Relaxed structures: Pnma Pt2Ge3(100) on Pmc21 AlGaN2(010) [wurtzite (10-10)]

3 cells of Pt2Ge3(100) on 4 of AlGaN2(010), with [001] along [100]; the film is strained by +1.3% and −1.2% in the plane and +0.2% along its normal. The learned potential PET-MAD placed the film on the substrate, for up to three pairs of terminations. DFT then relaxed up to 6 Å on each side of the interface, with the rest of the substrate held and the rest of the film rigid, and the same atoms of each slab alone.

The interface (32 Al, 32 Ga, 36 Ge, 64 N and 24 Pt atoms), relaxed in r2SCAN+rVV10:
188
Lattice="6.2829 0 0 0 10.1755 0 0 0 50.4" pbc="T T F"
N 0 1.965 6.841
N 3.142 1.965 6.841
N 0 7.053 6.841
N 3.142 7.053 6.841
Ga 0 0.17 7.055
Ga 3.141 0.17 7.055
Ga 0 5.258 7.055
Ga 3.141 5.258 7.055
Al 1.572 2.531 7.604
Al 4.713 2.531 7.604
Al 1.572 7.619 7.604
Al 4.713 7.619 7.604
N 1.571 4.422 7.71
N 4.713 4.422 7.71
N 1.571 9.51 7.71
N 4.713 9.51 7.71
N 1.57 1.895 9.445
N 4.712 1.895 9.445
N 1.57 6.983 9.445
N 4.712 6.983 9.445
Al 1.571 0.012 9.529
Al 4.712 0.012 9.529
Al 1.571 5.1 9.529
Al 4.712 5.1 9.529
Ga -0.001 2.53 10.373
Ga 3.141 2.53 10.373
N 0 4.499 10.355
N 3.141 4.499 10.355
Ga -0.001 7.618 10.373
Ga 3.141 7.618 10.373
N 0 9.587 10.355
N 3.141 9.587 10.355
Ga 0 0.002 12.213
Ga 3.142 0.002 12.213
N 0 1.963 12.242
N 3.142 1.963 12.242
Ga 0 5.09 12.213
Ga 3.142 5.09 12.213
N 0 7.051 12.242
N 3.142 7.051 12.242
Al 1.571 2.544 13.114
Al 4.712 2.544 13.114
Al 1.571 7.632 13.114
Al 4.712 7.632 13.114
N 1.571 4.433 13.151
N 4.712 4.433 13.151
N 1.571 9.52 13.151
N 4.712 9.52 13.151
Al 1.571 0 14.916
Al 4.712 0 14.916
N 1.571 1.889 14.879
N 4.712 1.889 14.879
Al 1.571 5.088 14.916
Al 4.712 5.088 14.916
N 1.571 6.976 14.879
N 4.712 6.976 14.879
Ga 0 2.546 15.817
Ga 3.142 2.546 15.817
N 0 4.507 15.788
N 3.142 4.507 15.788
Ga 0 7.634 15.817
Ga 3.142 7.634 15.817
N 0 9.595 15.788
N 3.142 9.595 15.788
Ga 0 0.002 17.648
Ga 3.142 0.002 17.648
Ga 0 5.09 17.648
Ga 3.142 5.09 17.648
N 0 1.963 17.677
N 3.142 1.963 17.677
N 0 7.051 17.677
N 3.142 7.051 17.677
Al 1.571 2.544 18.549
Al 4.712 2.544 18.549
Al 1.571 7.632 18.549
Al 4.712 7.632 18.549
N 1.571 4.433 18.586
N 4.712 4.433 18.586
N 1.571 9.52 18.586
N 4.712 9.52 18.586
N 1.571 1.889 20.314
N 4.712 1.889 20.314
N 1.571 6.976 20.314
N 4.712 6.976 20.314
Al 1.571 0 20.351
Al 4.712 0 20.351
Al 1.571 5.088 20.351
Al 4.712 5.088 20.351
N 0 4.507 21.224
N 3.142 4.507 21.224
N 0 9.595 21.224
N 3.142 9.595 21.224
Ga 0 2.546 21.252
Ga 3.142 2.546 21.252
Ga 0 7.634 21.252
Ga 3.142 7.634 21.252
Ga 3.142 0.01 23.069
N 3.144 1.971 23.102
N 6.281 1.953 23.102
Ga 0.005 5.091 23.081
Ga 3.146 5.081 23.107
N -0.001 7.047 23.085
N 3.142 7.037 23.108
Ga 6.281 10.169 23.091
Al 1.565 2.543 23.965
Al 4.718 2.538 23.977
N 4.737 4.425 24.041
Al 1.56 7.63 23.959
Al 4.721 7.636 23.957
N 1.592 9.517 23.997
N 4.689 9.525 24.014
N 1.558 4.431 24.052
N 1.592 1.88 25.711
N 4.687 1.885 25.747
N 1.505 6.953 25.711
N 4.771 6.956 25.701
Al 1.538 5.071 25.842
Al 4.776 5.073 25.82
Al 1.554 10.167 25.775
Al 4.725 10.166 25.805
N 0.009 9.634 26.547
Ga 3.133 2.626 26.614
N 3.173 4.602 26.647
Ga 3.137 7.499 26.579
Ga 0.014 2.372 26.74
Ga 6.277 7.749 26.666
N 3.126 9.493 26.686
N 0.009 4.397 26.839
Ge 3.196 5.815 28.319
Ge 3.029 9.519 28.558
Ge 6.168 1.085 28.934
Ge 2.899 2.549 28.944
Ge 6.214 4.454 28.867
Ge 6.156 7.747 29.116
Pt 2.173 4.561 30.123
Pt 2.127 7.946 30.225
Pt 4.776 9.541 30.248
Pt 2.061 0.761 30.254
Pt 4.745 6 30.277
Pt 4.834 2.847 30.395
Ge 0.786 2.704 31.396
Ge 0.677 6.174 31.411
Ge 0.516 9.437 31.613
Ge 4.02 7.754 32.036
Ge 4.019 1.121 32.079
Ge 3.981 4.421 32.157
Pt 1.639 4.434 33.037
Pt 1.648 1.012 33.064
Pt 1.636 7.792 33.094
Ge 5.617 1.029 34.036
Ge 5.617 4.421 34.036
Ge 5.617 7.812 34.036
Ge 2.481 2.722 34.677
Ge 2.481 6.114 34.677
Ge 2.481 9.506 34.677
Pt 4.79 2.709 35.661
Pt 4.79 6.101 35.661
Pt 4.79 9.493 35.661
Ge 0.886 2.687 36.613
Ge 0.886 6.079 36.613
Ge 0.886 9.471 36.613
Ge 3.867 1.004 37.303
Ge 3.867 4.396 37.303
Ge 3.867 7.788 37.303
Pt 1.583 1.001 38.348
Pt 1.583 4.393 38.348
Pt 1.583 7.784 38.348
Pt 5.39 2.709 38.572
Pt 5.39 6.101 38.572
Pt 5.39 9.492 38.572
Ge 3.099 2.7 39.596
Ge 3.099 6.092 39.596
Ge 3.099 9.484 39.596
Ge 6.097 1.013 40.3
Ge 6.097 4.405 40.3
Ge 6.097 7.797 40.3
Pt 2.187 1.009 41.267
Pt 2.187 4.401 41.267
Pt 2.187 7.792 41.267
Ge 4.487 1.003 42.216
Ge 4.487 4.395 42.216
Ge 4.487 7.787 42.216
Ge 1.446 2.704 42.953
Ge 1.446 6.096 42.953
Ge 1.446 9.488 42.953
Pt 5.431 2.699 43.584
Pt 5.431 6.091 43.584
Pt 5.431 9.483 43.584

The strained slab of Pnma Pt2Ge3(100) alone (36 Ge and 24 Pt atoms), relaxed in r2SCAN+rVV10:
60
Lattice="6.2829 0 0 0 10.1755 0 0 0 28.8" pbc="T T F"
Ge 2.98 2.703 6.786
Ge 2.98 6.095 6.786
Ge 2.98 9.486 6.786
Ge 6.19 1.007 7.582
Ge 6.19 4.399 7.582
Ge 6.19 7.79 7.582
Pt 2.304 1.006 8.55
Pt 2.304 4.398 8.55
Pt 2.304 7.79 8.55
Pt 4.716 2.702 8.716
Pt 4.716 6.094 8.716
Pt 4.716 9.486 8.716
Ge 0.737 2.703 9.799
Ge 0.737 6.094 9.799
Ge 0.737 9.486 9.799
Ge 3.969 1.006 10.507
Ge 3.969 4.398 10.507
Ge 3.969 7.79 10.507
Pt 1.624 1.008 11.466
Pt 1.624 4.399 11.466
Pt 1.624 7.791 11.466
Ge 5.618 1.014 12.421
Ge 5.618 4.405 12.421
Ge 5.618 7.797 12.421
Ge 2.482 2.707 13.062
Ge 2.482 6.099 13.062
Ge 2.482 9.49 13.062
Pt 4.791 2.694 14.047
Pt 4.791 6.085 14.047
Pt 4.791 9.477 14.047
Ge 0.887 2.672 14.998
Ge 0.887 6.064 14.998
Ge 0.887 9.456 14.998
Ge 3.869 0.989 15.689
Ge 3.869 4.381 15.689
Ge 3.869 7.773 15.689
Pt 1.585 0.985 16.733
Pt 1.585 4.377 16.733
Pt 1.585 7.769 16.733
Pt 5.391 2.693 16.957
Pt 5.391 6.085 16.957
Pt 5.391 9.477 16.957
Ge 3.1 2.685 17.981
Ge 3.1 6.077 17.981
Ge 3.1 9.468 17.981
Ge 6.099 0.998 18.686
Ge 6.099 4.389 18.686
Ge 6.099 7.781 18.686
Pt 2.188 0.993 19.652
Pt 2.188 4.385 19.652
Pt 2.188 7.777 19.652
Ge 4.489 0.988 20.602
Ge 4.489 4.38 20.602
Ge 4.489 7.771 20.602
Ge 1.447 2.689 21.338
Ge 1.447 6.081 21.338
Ge 1.447 9.473 21.338
Pt 5.433 2.684 21.969
Pt 5.433 6.076 21.969
Pt 5.433 9.467 21.969

The interface (32 Al, 32 Ga, 36 Ge, 64 N and 24 Pt atoms), relaxed in r2SCAN+rVV10:
188
Lattice="6.2829 0 0 0 10.1755 0 0 0 50.4" pbc="T T F"
N 0 1.965 6.757
N 3.142 1.965 6.757
N 0 7.053 6.757
N 3.142 7.053 6.757
Ga 0 0.17 6.971
Ga 3.141 0.17 6.971
Ga 0 5.258 6.971
Ga 3.141 5.258 6.971
Al 1.572 2.531 7.519
Al 4.713 2.531 7.519
Al 1.572 7.619 7.519
Al 4.713 7.619 7.519
N 1.571 4.422 7.626
N 4.713 4.422 7.626
N 1.571 9.51 7.626
N 4.713 9.51 7.626
Al 1.571 0.012 9.445
Al 4.712 0.012 9.445
N 1.57 1.895 9.361
N 4.712 1.895 9.361
Al 1.571 5.1 9.445
Al 4.712 5.1 9.445
N 1.57 6.983 9.361
N 4.712 6.983 9.361
Ga -0.001 2.53 10.289
Ga 3.141 2.53 10.289
N 0 4.499 10.271
N 3.141 4.499 10.271
Ga -0.001 7.618 10.289
Ga 3.141 7.618 10.289
N 0 9.587 10.271
N 3.141 9.587 10.271
Ga 0 0.002 12.128
Ga 3.142 0.002 12.128
Ga 0 5.09 12.128
Ga 3.142 5.09 12.128
N 0 1.963 12.158
N 3.142 1.963 12.158
N 0 7.051 12.158
N 3.142 7.051 12.158
Al 1.571 2.544 13.03
Al 4.712 2.544 13.03
Al 1.571 7.632 13.03
Al 4.712 7.632 13.03
N 1.571 4.433 13.067
N 4.712 4.433 13.067
N 1.571 9.52 13.067
N 4.712 9.52 13.067
Al 1.571 0 14.832
Al 4.712 0 14.832
N 1.571 1.889 14.795
N 4.712 1.889 14.795
Al 1.571 5.088 14.832
Al 4.712 5.088 14.832
N 1.571 6.976 14.795
N 4.712 6.976 14.795
Ga 0 2.546 15.733
Ga 3.142 2.546 15.733
N 0 4.507 15.704
N 3.142 4.507 15.704
Ga 0 7.634 15.733
Ga 3.142 7.634 15.733
N 0 9.595 15.704
N 3.142 9.595 15.704
Ga 0 0.002 17.564
Ga 3.142 0.002 17.564
N 0 1.963 17.593
N 3.142 1.963 17.593
Ga 0 5.09 17.564
Ga 3.142 5.09 17.564
N 0 7.051 17.593
N 3.142 7.051 17.593
Al 1.571 2.544 18.465
Al 4.712 2.544 18.465
N 1.571 4.433 18.502
N 4.712 4.433 18.502
Al 1.571 7.632 18.465
Al 4.712 7.632 18.465
N 1.571 9.52 18.502
N 4.712 9.52 18.502
N 1.571 1.889 20.23
N 4.712 1.889 20.23
N 1.571 6.976 20.23
N 4.712 6.976 20.23
Al 1.571 0 20.267
Al 4.712 0 20.267
Al 1.571 5.088 20.267
Al 4.712 5.088 20.267
N 0 4.507 21.139
N 3.142 4.507 21.139
N 0 9.595 21.139
N 3.142 9.595 21.139
Ga 0 2.546 21.168
Ga 3.142 2.546 21.168
Ga 0 7.634 21.168
Ga 3.142 7.634 21.168
Ga 3.148 0 22.985
N 0.016 1.94 23.04
N 3.143 1.947 23.023
Ga 0.024 5.07 23.005
Ga 3.153 5.071 22.99
N 0.025 7.042 23.016
N 3.153 7.029 22.996
Ga 0.017 10.158 23.028
Al 4.718 7.63 23.846
Al 1.587 2.51 23.926
Al 4.714 2.511 23.891
N 1.602 4.398 23.936
N 4.721 4.394 23.897
Al 1.603 7.628 23.874
N 4.691 9.514 23.93
N 1.62 9.519 23.967
N 1.633 6.915 25.612
N 4.715 6.914 25.558
N 4.682 1.845 25.668
N 1.604 1.852 25.742
Al 1.613 5.034 25.717
Al 4.749 5.035 25.658
Al 4.693 10.129 25.73
Al 1.626 10.127 25.788
N 0.008 9.456 26.327
N 0.026 4.459 26.488
Ga 0.022 7.523 26.454
Ga 6.273 2.542 26.606
N 3.2 4.515 26.626
Ga 3.186 7.479 26.601
Ga 3.17 2.565 26.682
N 3.177 9.456 26.783
Pt 6.083 5.702 28.293
Ge 3.535 5.6 28.356
Pt 6.079 9.216 28.376
Pt 5.453 1.785 28.805
Ge 3.645 9.307 28.807
Ge 3.131 2.45 29.203
Ge 0.085 3.836 29.756
Ge 0.196 7.382 29.9
Ge 0.498 0.351 30.194
Pt 2.519 4.456 30.398
Pt 2.82 0.576 30.727
Pt 2.532 7.568 30.772
Ge 4.883 4.203 31.713
Ge 4.927 7.486 31.773
Ge 5.064 0.746 31.858
Ge 1.791 2.52 32.283
Ge 1.713 5.84 32.366
Ge 1.754 9.171 32.483
Pt 5.742 2.483 33.458
Pt 5.72 5.792 33.469
Pt 5.734 9.146 33.508
Pt 3.261 0.732 33.683
Pt 3.261 4.123 33.683
Pt 3.261 7.515 33.683
Ge 0.977 0.728 34.728
Ge 0.977 4.12 34.728
Ge 0.977 7.512 34.728
Ge 3.96 2.438 35.416
Ge 3.96 5.83 35.416
Ge 3.96 9.222 35.416
Pt 0.054 2.416 36.37
Pt 0.054 5.808 36.37
Pt 0.054 9.2 36.37
Ge 2.365 2.399 37.349
Ge 2.365 5.791 37.349
Ge 2.365 9.183 37.349
Ge 5.504 0.709 37.996
Ge 5.504 4.101 37.996
Ge 5.504 7.492 37.996
Pt 3.198 0.708 38.954
Pt 3.198 4.1 38.954
Pt 3.198 7.492 38.954
Ge 0.821 0.71 39.935
Ge 0.821 4.102 39.935
Ge 0.821 7.494 39.935
Ge 4.114 2.404 40.647
Ge 4.114 5.795 40.647
Ge 4.114 9.187 40.647
Pt 0.093 2.405 41.699
Pt 0.093 5.797 41.699
Pt 0.093 9.189 41.699
Pt 2.559 0.71 41.826
Pt 2.559 4.102 41.826
Pt 2.559 7.494 41.826
Ge 4.912 0.706 42.944
Ge 4.912 4.098 42.944
Ge 4.912 7.49 42.944
Ge 1.842 2.403 43.585
Ge 1.842 5.795 43.585
Ge 1.842 9.187 43.585

The strained slab of Pnma Pt2Ge3(100) alone (36 Ge and 24 Pt atoms), relaxed in r2SCAN+rVV10:
60
Lattice="6.2829 0 0 0 10.1755 0 0 0 28.8" pbc="T T F"
Pt 5.861 2.116 6.832
Pt 5.869 5.479 6.834
Pt 5.868 8.917 6.835
Ge 3.579 2.114 7.479
Ge 3.596 5.495 7.504
Ge 3.595 8.905 7.508
Ge 0.556 0.431 8.204
Ge 0.559 3.796 8.207
Ge 0.554 7.198 8.176
Pt 2.831 0.422 9.19
Pt 2.834 3.806 9.191
Pt 2.83 7.197 9.178
Ge 5.202 0.421 10.125
Ge 5.203 3.803 10.126
Ge 5.206 7.199 10.115
Ge 1.888 2.114 10.848
Ge 1.883 5.51 10.841
Ge 1.884 8.891 10.838
Pt 5.879 2.111 11.885
Pt 5.874 5.506 11.878
Pt 5.874 8.893 11.877
Pt 3.412 0.418 12.093
Pt 3.412 3.81 12.093
Pt 3.412 7.202 12.093
Ge 1.128 0.415 13.138
Ge 1.128 3.807 13.138
Ge 1.128 7.199 13.138
Ge 4.111 2.125 13.826
Ge 4.111 5.517 13.826
Ge 4.111 8.909 13.826
Pt 0.205 2.103 14.781
Pt 0.205 5.495 14.781
Pt 0.205 8.887 14.781
Ge 2.516 2.086 15.759
Ge 2.516 5.478 15.759
Ge 2.516 8.87 15.759
Ge 5.655 0.395 16.406
Ge 5.655 3.787 16.406
Ge 5.655 7.179 16.406
Pt 3.349 0.395 17.365
Pt 3.349 3.787 17.365
Pt 3.349 7.179 17.365
Ge 0.972 0.397 18.345
Ge 0.972 3.789 18.345
Ge 0.972 7.181 18.345
Ge 4.265 2.09 19.057
Ge 4.265 5.482 19.057
Ge 4.265 8.874 19.057
Pt 0.244 2.092 20.109
Pt 0.244 5.484 20.109
Pt 0.244 8.876 20.109
Pt 2.71 0.397 20.236
Pt 2.71 3.789 20.236
Pt 2.71 7.181 20.236
Ge 5.064 0.393 21.354
Ge 5.064 3.784 21.354
Ge 5.064 7.176 21.354
Ge 1.993 2.09 21.995
Ge 1.993 5.482 21.995
Ge 1.993 8.874 21.995
